Relaxed structures from a DFT study of these cases:
- tricarbonyl(trimethylenemethane)ruthenium adsorbed on a full inhibitor layer of trimethoxy(phenyl)silane (bound by SiPh(OMe)3 + H* → SiC8H11O2* + CH4O; 2.1 per nm²) on amorphous SiO2 with 4.1 OH per nm²
- the reaction O-H* + Ru(tmm)(CO)3 → O-Ru(CO)3(tmm·H)* (Ru(tmm)(CO)3 = tricarbonyl(trimethylenemethane)ruthenium) at a full inhibitor layer of trimethoxy(phenyl)silane (bound by SiPh(OMe)3 + H* → SiC8H11O2* + CH4O; 2.1 per nm²) on amorphous SiO2 with 4.1 OH per nm²
- the reaction [C8H11O2Si]* + Ru(tmm)(CO)3 → [C8H11O2Si]Ru(tmm)(CO)2* + CO (Ru(tmm)(CO)3 = tricarbonyl(trimethylenemethane)ruthenium) at a full inhibitor layer of trimethoxy(phenyl)silane (bound by SiPh(OMe)3 + H* → SiC8H11O2* + CH4O; 2.1 per nm²) on amorphous SiO2 with 4.1 OH per nm²
- the reaction Ru(tmm)(CO)3 → Ru(tmm)(CO)2* + CO (Ru(tmm)(CO)3 = tricarbonyl(trimethylenemethane)ruthenium) at a full inhibitor layer of trimethoxy(phenyl)silane (bound by SiPh(OMe)3 + H* → SiC8H11O2* + CH4O; 2.1 per nm²) on amorphous SiO2 with 4.1 OH per nm²
- tricarbonyl(trimethylenemethane)ruthenium adsorbed on a full inhibitor layer of trimethoxy(phenyl)silane (bound by SiPh(OMe)3 + H* → SiC8H11O2* + CH4O; 2.1 per nm²), less one molecule per cell, on amorphous SiO2 with 4.1 OH per nm²
- the reaction O-H* + Ru(tmm)(CO)3 → O-Ru(CO)3(tmm·H)* (Ru(tmm)(CO)3 = tricarbonyl(trimethylenemethane)ruthenium) at a full inhibitor layer of trimethoxy(phenyl)silane (bound by SiPh(OMe)3 + H* → SiC8H11O2* + CH4O; 2.1 per nm²), less one molecule per cell, on amorphous SiO2 with 4.1 OH per nm²
- the reaction Ru(tmm)(CO)3 → Ru(tmm)(CO)2* + CO (Ru(tmm)(CO)3 = tricarbonyl(trimethylenemethane)ruthenium) at a full inhibitor layer of trimethoxy(phenyl)silane (bound by SiPh(OMe)3 + H* → SiC8H11O2* + CH4O; 2.1 per nm²), less one molecule per cell, on amorphous SiO2 with 4.1 OH per nm²
- the reaction [C8H11O2Si]* + Ru(tmm)(CO)3 → [C8H11O2Si]Ru(tmm)(CO)2* + CO (Ru(tmm)(CO)3 = tricarbonyl(trimethylenemethane)ruthenium) at a full inhibitor layer of trimethoxy(phenyl)silane (bound by SiPh(OMe)3 + H* → SiC8H11O2* + CH4O; 2.1 per nm²), less one molecule per cell, on amorphous SiO2 with 4.1 OH per nm²

They can include metastable forms and reference structures, such as a clean host or a free molecule. Learned potentials proposed many of the starting structures, and made any amorphous part.

A slab (C31H48O69RuSi32), relaxed in r2SCAN+rVV10 with the first 34 atoms held:
181
Lattice="12.0481 0 0 -0.1842 12.0409 0 0 0 32.5" pbc="T T F"
H 6.495 8.504 6
H 1.397 2.37 6.221
H 5.891 4.253 6.189
H 11.44 11.547 6.236
O 0.269 11.591 6.618
O 0.771 2.226 6.933
O 8.161 3.645 7.092
H 10.633 4.226 7.212
Si 6.606 3.958 7.436
Si 6.571 8.685 7.449
Si 0.771 0.764 7.654
O 7.192 10.182 7.744
H 2.94 4.14 7.884
Si 9.444 3.98 8.027
O 5.941 2.668 8.148
O 7.549 7.546 8.092
O 5.076 8.57 8.086
O 2.237 0.405 8.21
O 6.488 5.182 8.481
O 9.145 0.083 8.704
O 11.695 0.874 8.784
O 9.067 5.368 8.81
O 3.884 10.753 8.875
O 9.703 2.679 8.951
Si 7.654 6.183 8.968
Si 7.948 10.878 9.001
Si 3.326 0.06 9.347
Si 10.2 1.178 9.301
Si 4.285 9.267 9.312
O 8.806 9.659 9.647
O 2.968 8.441 9.835
O 6.863 11.426 10.101
O 5.329 9.28 10.562
O 2.308 11.819 10.685
Si 2.997 4.296 9.332
O 3.004 5.892 9.47
O 4.472 1.163 9.663
Si 5.357 2.52 9.661
O 4.362 3.739 9.991
O 1.779 3.604 10.155
O 7.311 6.462 10.519
Si 2.85 7.025 10.578
O 6.537 2.66 10.774
O 10.357 1.107 10.906
Si 9.205 9.475 11.209
O 1.412 6.8 11.294
O 10.706 9.99 11.423
O 11.735 3.263 11.617
O 4.134 7.036 11.584
Si 1.301 3.319 11.681
O 9.016 7.966 11.732
Si 7.116 11.486 11.713
O 9.048 3.169 11.813
Si 4.981 8.399 11.919
O 7.956 0.876 11.985
Si 10.455 2.343 11.963
Si 7.6 2.443 11.977
Si 7.678 7.079 11.962
Si 2.01 0.304 12.128
O 8.195 10.367 12.095
O 1.99 1.938 12.222
O 0.318 11.846 12.313
O 6.411 7.952 12.521
O 1.712 4.583 12.646
Si 11.457 10.588 12.717
Si 1.174 6.125 12.754
O 5.903 11.333 12.779
O 3.993 9.268 12.856
O 7.999 5.931 13.032
O 0.348 9.369 13.213
O 11.71 6.142 13.343
O 2.74 11.631 13.264
O 10.737 1.771 13.45
O 7.025 2.745 13.467
H 4.413 5.52 13.582
O 1.945 7.17 13.75
O 10.383 11.179 13.785
Si 3.366 10.291 13.943
Si 1.16 8.499 14.312
Si 10.227 0.598 14.433
Si 5.947 11.317 14.436
Si 8.555 5.735 14.539
C 4.315 5.133 14.597
O 8.644 0.866 14.651
H 4.941 4.239 14.693
O 9.265 4.292 14.671
Si 7.35 1.842 14.798
H 3.278 4.858 14.785
Si 11.286 6.558 14.882
O 9.701 6.85 14.867
O 2.286 9.506 14.876
O 4.535 10.728 14.944
O 6.134 0.799 14.989
H 0.762 2.961 14.962
O 7.073 10.341 15.032
H 7.989 10.586 15.217
H 2.456 2.523 15.294
O 0.036 7.923 15.327
H 8.92 3.758 15.407
O 4.687 6.15 15.532
O 7.364 5.929 15.596
C 1.482 2.716 15.749
O 10.916 0.657 15.895
O 11.717 5.401 15.896
O 7.583 2.76 16.095
H 1.134 1.821 16.267
H 5.123 8.785 16.257
H 6.922 3.372 16.508
Si 6.005 6.005 16.464
O 9.603 10.485 16.533
H 1.212 11.209 16.648
O 1.628 3.796 16.672
H 8.692 8.655 16.659
H 2.645 6.668 17.109
H 0.382 9.691 17.075
O 6.014 4.541 17.236
Si 0.379 4.701 17.184
Si 10.353 11.783 17.21
C 5.519 8.654 17.255
C 9.249 9.33 17.306
H 7.45 11.98 17.334
H 4.027 3.917 17.462
C 0.729 10.654 17.458
H 9.721 5.064 17.583
C 6.004 7.404 17.655
H 10.151 8.824 17.664
H 9.302 3.344 17.772
H 5.159 10.698 17.79
O 11.317 3.74 17.889
O 11.703 11.401 18.022
C 4.913 4.131 18.064
C 9.966 4.137 18.114
C 2.134 6.768 18.064
C 5.535 9.736 18.125
C 8.017 0.456 18.209
H 8.625 9.608 18.159
H 1.459 10.461 18.245
C 9.398 0.535 18.423
C 1.041 5.947 18.374
H 1.986 0.727 18.591
H 5.224 3.235 18.598
H 3.447 8.327 18.732
H 1.791 2.538 18.83
H 4.67 4.913 18.788
H 6.053 0.949 18.923
C 6.501 7.265 18.957
C 2.594 7.708 18.979
C 7.12 1.02 19.107
C 2.195 1.601 19.193
H 9.801 4.288 19.183
H 6.885 6.305 19.29
C 6.023 9.58 19.418
C 9.855 1.177 19.58
C 0.428 6.101 19.625
H 10.922 1.25 19.759
C 6.503 8.343 19.835
H 11.642 5.465 19.897
C 3.365 1.618 20.011
H 3.399 11.498 19.982
H 6.042 10.426 20.096
C 7.592 1.66 20.246
C 1.963 7.855 20.21
C 8.961 1.732 20.487
C 0.879 7.051 20.534
C 3.738 0.354 20.571
H 3.076 3.693 20.583
H 6.886 8.221 20.842
C 3.458 2.731 20.907
H 2.322 8.596 20.917
H 6.894 2.1 20.95
O -0.042 10.759 21.153
C 0.571 11.719 21.238
H 4.55 0.319 21.288
Ru 1.849 1.25 21.385
H 9.331 2.229 21.376
H 0.386 7.159 21.493
C 0.454 2.536 21.595
H 4.26 2.755 21.635
O 11.698 3.346 21.691
C 2.254 1.045 23.241
O 2.54 0.936 24.344

A slab (C31H48O69RuSi32), relaxed in r2SCAN+rVV10 with the first 34 atoms held:
181
Lattice="12.0481 0 0 -0.1842 12.0409 0 0 0 32.5" pbc="T T F"
H 6.495 8.504 6
H 1.397 2.37 6.221
H 5.891 4.253 6.189
H 11.44 11.547 6.236
O 0.269 11.591 6.618
O 0.771 2.226 6.933
O 8.161 3.645 7.092
H 10.633 4.226 7.212
Si 6.606 3.958 7.436
Si 6.571 8.685 7.449
Si 0.771 0.764 7.654
O 7.192 10.182 7.744
H 2.94 4.14 7.884
Si 9.444 3.98 8.027
O 5.941 2.668 8.148
O 7.549 7.546 8.092
O 5.076 8.57 8.086
O 2.237 0.405 8.21
O 6.488 5.182 8.481
O 9.145 0.083 8.704
O 11.695 0.874 8.784
O 9.067 5.368 8.81
O 3.884 10.753 8.875
O 9.703 2.679 8.951
Si 7.654 6.183 8.968
Si 7.948 10.878 9.001
Si 3.326 0.06 9.347
Si 10.2 1.178 9.301
Si 4.285 9.267 9.312
O 8.806 9.659 9.647
O 2.968 8.441 9.835
O 6.863 11.426 10.101
O 5.329 9.28 10.562
O 2.308 11.819 10.685
Si 2.997 4.295 9.332
O 3.002 5.89 9.471
O 4.471 1.164 9.663
Si 5.357 2.52 9.66
O 4.363 3.74 9.991
O 1.781 3.6 10.156
O 7.308 6.463 10.518
Si 2.85 7.025 10.577
O 6.537 2.66 10.773
O 10.359 1.108 10.907
Si 9.204 9.474 11.21
O 1.413 6.801 11.296
O 10.705 9.987 11.43
O 11.735 3.267 11.617
O 4.135 7.035 11.582
Si 1.302 3.318 11.681
O 9.014 7.965 11.733
Si 7.116 11.486 11.712
O 9.048 3.17 11.811
Si 4.98 8.399 11.919
O 7.956 0.876 11.984
Si 10.455 2.346 11.961
Si 7.6 2.443 11.975
Si 7.675 7.079 11.96
Si 2.011 0.3 12.13
O 8.195 10.366 12.096
O 1.985 1.933 12.224
O 0.321 11.836 12.319
O 6.41 7.953 12.522
O 1.718 4.582 12.645
Si 11.454 10.583 12.726
Si 1.179 6.123 12.755
O 5.901 11.333 12.776
O 3.992 9.266 12.858
O 7.994 5.929 13.03
O 0.332 9.36 13.235
O 11.715 6.136 13.344
O 2.742 11.628 13.266
O 10.738 1.775 13.448
O 7.023 2.745 13.464
H 4.383 5.565 13.566
O 1.948 7.168 13.752
O 10.38 11.183 13.79
Si 3.364 10.286 13.946
Si 1.158 8.49 14.326
Si 10.228 0.605 14.433
Si 5.944 11.316 14.432
Si 8.562 5.724 14.529
O 8.643 0.865 14.647
H 4.994 4.282 14.628
O 9.27 4.278 14.643
C 4.336 5.157 14.575
Si 7.349 1.841 14.795
H 3.315 4.846 14.795
Si 11.289 6.544 14.884
O 9.704 6.842 14.86
O 2.284 9.503 14.88
O 4.537 10.722 14.945
O 6.132 0.799 14.984
H 0.781 3.005 14.985
O 7.072 10.343 15.033
H 8.002 10.573 15.146
H 2.481 2.59 15.304
O 0.044 7.9 15.344
H 8.952 3.755 15.397
O 4.713 6.168 15.515
O 7.385 5.901 15.603
C 1.508 2.762 15.766
O 10.913 0.676 15.896
O 11.694 5.367 15.887
O 7.583 2.753 16.095
H 1.18 1.854 16.276
H 5.175 8.788 16.267
H 6.92 3.363 16.503
Si 6.02 5.999 16.457
O 9.666 10.473 16.532
H 1.071 11.347 16.481
H 8.771 8.635 16.646
O 1.642 3.833 16.703
O 5.996 4.53 17.221
Si 0.374 4.724 17.198
H 2.728 6.582 17.158
H 0.625 9.798 17.244
Si 10.367 11.793 17.21
C 5.563 8.644 17.267
C 9.318 9.312 17.299
H 7.471 11.926 17.26
H 3.989 3.964 17.368
C 0.816 10.858 17.425
H 9.707 5.038 17.571
H 9.333 3.304 17.722
C 6.03 7.386 17.661
H 10.223 8.813 17.658
H 5.218 10.684 17.816
O 11.33 3.761 17.93
C 4.856 4.149 18.006
C 2.127 6.808 18.037
O 11.729 11.476 18.033
C 9.959 4.112 18.101
H 8.684 9.58 18.148
C 5.585 9.718 18.146
H 1.659 10.951 18.11
C 7.998 0.4 18.151
C 0.98 6.055 18.322
C 9.369 0.51 18.408
H 5.123 3.241 18.547
H 2.752 2.342 18.577
H 3.409 8.416 18.643
H 4.607 4.935 18.722
H 6.003 0.832 18.803
H 1.049 1.679 18.754
C 2.515 7.85 18.87
C 7.06 0.929 19.028
C 6.514 7.23 18.966
C 2.034 1.807 19.186
H 9.747 4.242 19.164
H 6.881 6.262 19.295
C 6.059 9.547 19.441
C 0.236 6.387 19.461
C 9.772 1.149 19.586
H 11.396 5.816 19.711
H 10.829 1.255 19.803
C 6.523 8.3 19.852
C 1.759 8.168 19.992
C 2.5 0.857 20.146
H 6.079 10.386 20.127
C 7.479 1.56 20.193
H 4.481 1.73 20.227
C 0.616 7.437 20.288
C 8.837 1.664 20.475
H 0.515 0.115 20.592
H 2.064 8.988 20.633
C 3.727 1.203 20.796
H 6.752 1.965 20.888
H 6.892 8.165 20.862
C 1.495 0.314 21.005
O 3.418 5.17 20.992
C 2.857 4.18 21.108
H 0.023 7.68 21.163
Ru 1.977 2.495 21.323
C 0.218 3.237 21.336
H 9.166 2.154 21.382
O 11.22 3.705 21.365
H 4.089 0.581 21.606
H 1.62 11.728 21.833
C 2.17 2.398 23.222
O 2.3 2.295 24.355

A slab (C31H48O69RuSi32), relaxed in r2SCAN+rVV10 with the first 34 atoms held:
181
Lattice="12.0481 0 0 -0.1842 12.0409 0 0 0 32.5" pbc="T T F"
H 6.495 8.504 6
H 1.397 2.37 6.221
H 5.891 4.253 6.189
H 11.44 11.547 6.236
O 0.269 11.591 6.618
O 0.771 2.226 6.933
O 8.161 3.645 7.092
H 10.633 4.226 7.212
Si 6.606 3.958 7.436
Si 6.571 8.685 7.449
Si 0.771 0.764 7.654
O 7.192 10.182 7.744
H 2.94 4.14 7.884
Si 9.444 3.98 8.027
O 5.941 2.668 8.148
O 7.549 7.546 8.092
O 5.076 8.57 8.086
O 2.237 0.405 8.21
O 6.488 5.182 8.481
O 9.145 0.083 8.704
O 11.695 0.874 8.784
O 9.067 5.368 8.81
O 3.884 10.753 8.875
O 9.703 2.679 8.951
Si 7.654 6.183 8.968
Si 7.948 10.878 9.001
Si 3.326 0.06 9.347
Si 10.2 1.178 9.301
Si 4.285 9.267 9.312
O 8.806 9.659 9.647
O 2.968 8.441 9.835
O 6.863 11.426 10.101
O 5.329 9.28 10.562
O 2.308 11.819 10.685
Si 2.997 4.297 9.331
O 3.008 5.892 9.468
O 4.472 1.162 9.663
Si 5.357 2.52 9.661
O 4.36 3.738 9.991
O 1.775 3.609 10.153
O 7.316 6.459 10.522
Si 2.851 7.025 10.576
O 6.534 2.661 10.778
O 10.354 1.105 10.906
Si 9.205 9.475 11.209
O 1.412 6.8 11.289
O 10.706 9.994 11.419
O 11.732 3.261 11.617
O 4.135 7.036 11.583
Si 1.299 3.321 11.677
O 9.019 7.967 11.735
Si 7.115 11.486 11.713
O 9.047 3.17 11.812
Si 4.983 8.399 11.919
O 7.954 0.876 11.987
Si 10.451 2.342 11.962
Si 7.598 2.443 11.979
Si 7.681 7.078 11.966
Si 2.01 0.307 12.126
O 8.195 10.367 12.095
O 1.992 1.94 12.214
O 0.316 11.854 12.313
O 6.413 7.951 12.521
O 1.708 4.585 12.644
Si 1.171 6.127 12.749
Si 11.456 10.593 12.713
O 5.903 11.332 12.782
O 3.994 9.269 12.855
O 8.005 5.935 13.043
O 0.352 9.374 13.203
O 11.706 6.152 13.334
O 2.739 11.634 13.263
O 10.73 1.769 13.448
O 7.028 2.747 13.47
H 4.313 5.568 13.53
O 1.943 7.172 13.745
O 10.383 11.177 13.785
Si 3.366 10.293 13.94
Si 1.16 8.503 14.304
Si 10.224 0.595 14.434
Si 5.947 11.318 14.439
H 5.051 4.307 14.533
C 4.338 5.139 14.53
Si 8.56 5.727 14.549
O 8.642 0.864 14.655
O 9.277 4.285 14.674
Si 7.35 1.843 14.802
H 0.675 2.865 14.836
H 3.349 4.761 14.791
Si 11.296 6.56 14.879
O 9.709 6.838 14.887
O 2.286 9.507 14.873
O 4.534 10.729 14.944
O 6.132 0.801 14.99
H 2.41 2.512 15.024
O 7.071 10.343 15.038
H 7.983 10.591 15.236
O 0.035 7.933 15.32
H 8.936 3.751 15.412
O 4.7 6.159 15.468
C 1.464 2.628 15.555
O 7.372 5.909 15.611
O 10.916 0.656 15.894
O 11.768 5.409 15.88
H 1.206 1.691 16.053
O 7.581 2.759 16.1
H 5.09 8.768 16.247
Si 5.985 5.99 16.438
H 6.91 3.369 16.501
O 1.62 3.666 16.521
O 9.597 10.495 16.542
H 1.228 11.243 16.643
H 8.736 8.64 16.65
H 2.399 6.843 17.017
H 0.404 9.715 17.039
Si 0.412 4.584 17.098
O 5.961 4.518 17.195
C 5.481 8.631 17.247
Si 10.359 11.789 17.213
H 3.955 3.931 17.343
C 9.239 9.34 17.315
C 0.745 10.671 17.441
H 7.466 11.99 17.353
H 9.77 5.029 17.509
C 5.969 7.38 17.64
H 10.136 8.866 17.724
O 11.313 3.634 17.759
H 5.121 10.672 17.791
H 9.281 3.355 17.863
C 4.83 4.094 17.976
C 2.077 6.705 18.047
O 11.715 11.402 18.015
C 10.015 4.129 18.085
H 8.565 9.611 18.131
C 5.493 9.708 18.123
C 8.036 0.468 18.225
H 1.475 10.471 18.228
C 9.417 0.546 18.435
C 1.15 5.704 18.369
H 5.108 3.165 18.47
H 1.766 0.916 18.593
H 4.587 4.845 18.733
H 3.341 8.28 18.773
H 6.075 0.972 18.937
C 6.462 7.234 18.943
C 2.617 7.518 19.036
C 7.142 1.04 19.12
H 1.594 2.68 19.068
H 9.961 4.369 19.15
C 2.03 1.712 19.275
H 6.846 6.273 19.271
C 5.98 9.546 19.416
C 9.879 1.194 19.588
C 0.79 5.544 19.714
H 3.317 11.551 19.7
H 10.947 1.265 19.767
C 6.46 8.306 19.827
C 3.269 1.654 19.983
H 0.081 4.77 19.99
H 6 10.388 20.098
C 7.617 1.688 20.254
C 3.696 0.342 20.367
C 2.24 7.347 20.365
C 8.987 1.757 20.492
C 1.328 6.355 20.706
H 3.029 3.648 20.807
H 6.842 8.18 20.834
H 4.566 0.244 21.006
H 6.922 2.136 20.955
C 3.437 2.66 20.988
H 2.663 7.986 21.132
O 0.001 10.628 21.063
C 0.611 11.583 21.204
Ru 1.883 1.109 21.433
H 9.359 2.258 21.378
H 4.301 2.608 21.64
H 1.032 6.215 21.739
C 0.492 2.322 21.906
O 11.73 3.095 22.156
C 2.451 0.701 23.212
O 2.839 0.471 24.263

A slab (C24H42O66Si32), relaxed in r2SCAN+rVV10 with the first 34 atoms held:
164
Lattice="12.0481 0 0 -0.1842 12.0409 0 0 0 30" pbc="T T F"
H 6.495 8.504 6
H 1.397 2.37 6.221
H 5.891 4.253 6.189
H 11.44 11.547 6.236
O 0.269 11.591 6.618
O 0.771 2.226 6.933
O 8.161 3.645 7.092
H 10.633 4.226 7.212
Si 6.606 3.958 7.436
Si 6.571 8.685 7.449
Si 0.771 0.764 7.654
O 7.192 10.182 7.744
H 2.94 4.14 7.884
Si 9.444 3.98 8.027
O 5.941 2.668 8.148
O 7.549 7.546 8.092
O 5.076 8.57 8.086
O 2.237 0.405 8.21
O 6.488 5.182 8.481
O 9.145 0.083 8.704
O 11.695 0.874 8.784
O 9.067 5.368 8.81
O 3.884 10.753 8.875
O 9.703 2.679 8.951
Si 7.654 6.183 8.968
Si 7.948 10.878 9.001
Si 3.326 0.06 9.346
Si 10.2 1.178 9.301
Si 4.285 9.267 9.312
O 8.806 9.659 9.647
O 2.968 8.441 9.835
O 6.863 11.426 10.101
O 5.329 9.28 10.562
O 2.308 11.819 10.685
Si 3.009 4.296 9.33
O 3.019 5.892 9.459
O 4.47 1.163 9.66
Si 5.361 2.516 9.664
O 4.374 3.742 9.991
O 1.794 3.605 10.156
O 7.306 6.462 10.517
Si 2.854 7.022 10.569
O 6.529 2.634 10.791
O 10.348 1.098 10.905
Si 9.185 9.472 11.218
O 1.41 6.792 11.271
O 10.677 9.996 11.465
O 11.726 3.271 11.572
O 4.134 7.034 11.58
Si 1.292 3.316 11.672
O 9.001 7.963 11.746
Si 7.097 11.496 11.707
O 9.037 3.166 11.775
Si 10.448 2.355 11.939
Si 4.98 8.397 11.919
O 7.946 0.871 12.036
Si 7.596 2.444 11.999
Si 7.667 7.064 11.965
Si 2 0.293 12.131
O 8.161 10.358 12.102
O 1.968 1.929 12.22
O 0.309 11.832 12.328
O 6.406 7.941 12.526
O 1.689 4.581 12.647
Si 1.159 6.128 12.731
O 5.848 11.34 12.725
Si 11.421 10.604 12.761
O 3.995 9.26 12.863
O 7.98 5.9 13.022
O 11.686 6.165 13.299
O 0.287 9.378 13.287
O 2.728 11.614 13.267
O 10.748 1.805 13.425
O 7.056 2.792 13.489
H 4.334 5.674 13.613
O 1.925 7.174 13.729
O 10.339 11.224 13.81
Si 3.367 10.28 13.951
Si 1.143 8.487 14.334
Si 5.932 11.344 14.38
Si 10.254 0.667 14.458
O 9.32 4.211 14.48
Si 8.571 5.651 14.505
H 4.996 4.389 14.64
C 4.34 5.266 14.623
H 7.989 10.424 14.552
O 8.693 0.956 14.737
Si 7.366 1.898 14.841
O 6.155 0.818 14.92
H 3.331 4.96 14.901
Si 11.274 6.531 14.85
O 9.683 6.79 14.887
O 2.292 9.481 14.877
O 7.105 10.382 14.929
O 4.543 10.74 14.941
H 1.043 2.945 15.013
H 9.944 4.044 15.194
O 0.041 7.859 15.349
O 4.779 6.28 15.537
H 2.69 2.561 15.562
O 7.397 5.74 15.584
O 11.071 0.787 15.843
O 11.664 5.283 15.795
C 1.674 2.785 15.893
O 7.468 2.735 16.191
H 1.501 11.719 16.207
H 5.354 8.883 16.345
H 1.277 1.947 16.464
Si 6.078 6.02 16.474
H 6.823 3.378 16.551
O 1.726 3.954 16.711
O 10.319 10.502 16.716
H 2.693 6.693 16.883
H 9.259 8.785 17.059
H 1.226 10.234 17.145
Si 0.413 4.798 17.153
C 1.375 11.312 17.215
Si 10.843 11.955 17.237
O 5.937 4.596 17.297
C 5.845 8.714 17.295
H 8.124 0.167 17.393
H 9.46 3.347 17.493
H 3.901 4.225 17.585
C 6.278 7.429 17.635
C 10.008 9.398 17.563
H 9.747 5.097 17.663
H 10.905 8.799 17.742
C 2.109 6.99 17.75
H 2.285 11.507 17.784
H 5.708 10.774 17.873
O 0.285 11.932 17.888
O 11.415 3.853 17.958
C 10.013 4.105 18.05
C 0.988 6.244 18.14
C 4.823 4.328 18.159
H 3.364 8.681 18.152
C 6.04 9.782 18.161
C 8.523 0.6 18.306
C 9.906 0.619 18.52
C 2.493 8.117 18.465
H 9.597 9.733 18.52
H 5.034 3.398 18.686
H 4.703 5.134 18.887
C 6.906 7.239 18.874
H 6.582 1.131 19.049
H 9.713 4.046 19.098
C 7.649 1.136 19.243
H 7.248 6.248 19.159
C 0.272 6.658 19.27
C 6.66 9.578 19.389
H 11.458 6.087 19.6
C 1.761 8.523 19.576
C 10.389 1.165 19.716
C 7.091 8.304 19.746
H 11.457 1.189 19.896
C 0.652 7.791 19.981
H 2.058 9.41 20.123
H 6.819 10.414 20.06
C 8.144 1.677 20.423
C 9.515 1.683 20.663
H 7.574 8.145 20.703
H 0.081 8.103 20.848
H 7.463 2.095 21.157
H 9.902 2.101 21.585

A slab (C24H42O66Si32), relaxed in r2SCAN+rVV10 with the first 34 atoms held:
164
Lattice="12.0481 0 0 -0.1842 12.0409 0 0 0 30" pbc="T T F"
H 6.495 8.504 6
H 1.397 2.37 6.221
H 5.891 4.253 6.189
H 11.44 11.547 6.236
O 0.269 11.591 6.618
O 0.771 2.226 6.933
O 8.161 3.645 7.092
H 10.633 4.226 7.212
Si 6.606 3.958 7.436
Si 6.571 8.685 7.449
Si 0.771 0.764 7.654
O 7.192 10.182 7.744
H 2.94 4.14 7.884
Si 9.444 3.98 8.027
O 5.941 2.668 8.148
O 7.549 7.546 8.092
O 5.076 8.57 8.086
O 2.237 0.405 8.21
O 6.488 5.182 8.481
O 9.145 0.083 8.704
O 11.695 0.874 8.784
O 9.067 5.368 8.81
O 3.884 10.753 8.875
O 9.703 2.679 8.951
Si 7.654 6.183 8.968
Si 7.948 10.878 9.001
Si 3.326 0.06 9.346
Si 10.2 1.178 9.301
Si 4.285 9.267 9.312
O 8.806 9.659 9.647
O 2.968 8.441 9.835
O 6.863 11.426 10.101
O 5.329 9.28 10.562
O 2.308 11.819 10.685
Si 3.018 4.295 9.327
O 3.048 5.891 9.451
O 4.473 1.159 9.657
Si 5.364 2.509 9.667
O 4.377 3.734 9.998
O 1.793 3.614 10.144
O 7.318 6.453 10.523
Si 2.862 7.019 10.558
O 6.524 2.607 10.807
O 10.327 1.091 10.903
O 1.4 6.796 11.221
Si 9.182 9.475 11.217
O 11.708 3.26 11.53
O 10.656 10.036 11.467
O 4.131 7.032 11.58
Si 1.272 3.321 11.651
O 9.011 7.966 11.75
Si 7.083 11.491 11.706
O 9.02 3.164 11.789
Si 10.434 2.354 11.926
Si 4.975 8.393 11.923
Si 7.59 2.422 12.02
Si 7.678 7.062 11.968
Si 2 0.304 12.13
O 7.955 0.849 12.065
O 8.133 10.334 12.109
O 1.966 1.945 12.209
O 0.299 11.865 12.328
O 6.412 7.939 12.522
O 1.624 4.6 12.62
Si 1.112 6.155 12.681
O 5.826 11.34 12.711
Si 11.412 10.636 12.761
O 3.991 9.26 12.862
O 8.01 5.911 13.039
O 11.624 6.225 13.208
H 5.542 4.935 13.278
O 0.282 9.407 13.26
O 2.726 11.619 13.262
O 10.736 1.818 13.409
H 3.773 5.012 13.362
O 7.048 2.755 13.51
O 1.881 7.188 13.686
O 10.331 11.237 13.829
C 4.681 4.932 13.949
Si 3.36 10.281 13.952
H 7.811 10.15 14.139
Si 1.125 8.508 14.31
Si 5.932 11.311 14.368
Si 10.277 0.693 14.47
H 4.668 3.984 14.498
Si 8.526 5.693 14.56
O 9.184 4.223 14.666
O 8.745 1.026 14.843
H 0.821 2.573 14.815
O 4.732 6.049 14.841
Si 11.28 6.534 14.786
O 7.169 10.375 14.824
O 6.194 0.766 14.943
Si 7.364 1.887 14.878
O 9.693 6.782 14.934
O 2.271 9.492 14.87
O 4.542 10.727 14.941
H 2.07 3.764 15.233
O 0.011 7.878 15.305
C 1.52 2.89 15.591
H 9.497 3.969 15.556
O 11.846 5.306 15.646
O 7.329 5.962 15.597
O 11.182 0.809 15.788
H 2.21 2.074 15.8
Si 5.785 6.055 16.076
O 7.345 2.745 16.229
H 6.661 3.416 16.439
H 10.016 8.906 16.462
H 9.228 10.488 16.464
O 0.823 3.184 16.803
H 7.496 8.33 16.804
H 3.507 4.604 16.915
O 5.6 4.645 16.928
O 11.278 10.445 16.922
Si 11.872 4.434 17.019
C 9.978 9.869 16.97
Si 11.73 0.009 17.097
C 5.512 7.551 17.109
H 2.988 11.43 17.136
O 1.287 0.187 17.19
O 10.333 3.905 17.239
C 6.543 8.478 17.301
H 1.704 10.246 17.43
H 8.952 0.916 17.529
C 4.354 4.274 17.524
H 4.323 3.187 17.603
H 3.451 7.095 17.604
C 2.039 11.262 17.646
C 4.282 7.78 17.744
H 11.448 7.276 17.762
H 9.245 5.503 18.038
H 9.664 9.723 18.009
H 8.496 3.891 18.121
C 6.356 9.6 18.099
C 9.431 4.439 18.215
H 7.158 10.32 18.22
C 0.417 5.483 18.423
C 9.458 0.956 18.488
H 4.269 4.717 18.518
C 0.05 6.833 18.509
C 10.824 0.656 18.575
C 4.103 8.887 18.561
C 5.137 9.801 18.734
H 2.196 11.369 18.725
H 3.151 9.036 19.055
H 9.834 4.305 19.22
H 1.586 3.929 19.342
C 1.281 4.969 19.398
H 4.992 10.673 19.363
H 7.683 1.579 19.516
C 0.529 7.643 19.531
C 8.738 1.344 19.61
H 0.238 8.688 19.569
C 11.447 0.775 19.822
H 0.46 0.564 19.913
C 1.762 5.776 20.422
C 1.387 7.113 20.489
C 9.373 1.45 20.842
C 10.732 1.175 20.946
H 2.435 5.366 21.165
H 1.768 7.744 21.284
H 8.814 1.758 21.718
H 11.233 1.268 21.903
